Relaxed structures from a DFT study of the aqueous cleavage of the Si-C bond of Si(CH3)2(OH)-CH3 (a cluster model of a low-k organosilicate) by HF2⁻; 3 further explicit waters

They can include metastable forms and fragments. Learned potentials proposed many of the starting structures.

The reactants' complex (3 C, 2 F, 17 H, 4 O and 1 Si atoms, charge -1, singlet), relaxed in B3LYP-D4 in a continuum of water:
27
pbc="F F F"
C 1.727 1.186 1.792
Si -0.027 1.111 1.158
C -1.209 0.527 2.473
O -0.118 -0.052 -0.051
C -0.54 2.763 0.457
F -1.391 -2.728 -3.094
F 0.867 -2.64 -2.653
O 1.32 -0.039 -2.331
O -2.477 -1.069 -1.13
O 0.776 -2.724 0.094
H 2.046 0.21 2.192
H 1.819 1.933 2.6
H 2.425 1.471 0.987
H -2.233 0.444 2.074
H -0.911 -0.461 2.861
H -1.229 1.233 3.319
H 0.443 0.056 -0.865
H -0.496 3.546 1.234
H 0.127 3.067 -0.367
H -1.571 2.726 0.068
H -0.343 -2.699 -2.905
H 1.228 -1.009 -2.505
H 2.267 0.105 -2.188
H -1.668 -0.691 -0.718
H -2.135 -1.659 -1.831
H 0.86 -2.797 -0.881
H 0.442 -1.809 0.211

The products' complex (3 C, 2 F, 17 H, 4 O and 1 Si atoms, charge -1, singlet), relaxed in B3LYP-D4 in a continuum of water:
27
pbc="F F F"
C -3.095 1.214 0.423
Si -1.594 0.433 -0.316
C -1.039 -1.131 0.502
O -0.419 1.559 -0.45
C 0.753 1.52 2.838
F 1.799 0.802 -1.394
F -1.995 -0.014 -1.858
O 2.662 -1.109 0.129
O 1.653 -2.939 -1.77
O 0.654 -0.711 -3.201
H -3.398 2.108 -0.146
H -2.89 1.519 1.462
H -3.939 0.505 0.435
H -0.742 -0.935 1.544
H -0.178 -1.569 -0.026
H -1.855 -1.872 0.509
H 0.487 1.277 -0.8
H 1.115 1.527 3.877
H 0.979 2.485 2.362
H -0.334 1.355 2.827
H 1.248 0.713 2.279
H 2.372 -0.337 -0.436
H 3.627 -1.042 0.175
H 1.247 -2.253 -2.344
H 2.06 -2.407 -1.051
H 1.112 -0.102 -2.56
H -0.29 -0.596 -3.011

An intermediate (3 C, 2 F, 17 H, 4 O and 1 Si atoms, charge -1, singlet), relaxed in B3LYP-D4 in a continuum of water:
27
pbc="F F F"
C 2.98 0.376 -0.665
Si 1.513 0.929 0.289
C 1.757 1.24 2.082
O 0.171 1.254 -0.41
C 0.772 -2.061 0.854
F -2.938 -1.307 0.766
F -2.188 -2.137 -1.226
O -3.211 1.66 -1.941
O -2.313 1.329 0.73
O -1.016 -0.055 -2.503
H 2.693 -0.042 -1.64
H 3.558 -0.363 -0.09
H 3.63 1.254 -0.835
H 0.798 1.344 2.609
H 2.352 0.431 2.534
H 2.329 2.179 2.194
H -1.389 1.329 0.38
H 1.766 -1.929 1.304
H 0.435 -3.092 1.032
H 0.818 -1.89 -0.231
H -2.565 -1.73 -0.228
H -3.028 1.639 -0.975
H -2.498 1.084 -2.297
H 0.048 -1.373 1.316
H -2.546 0.375 0.801
H -0.521 0.402 -1.782
H -1.408 -0.846 -2.068
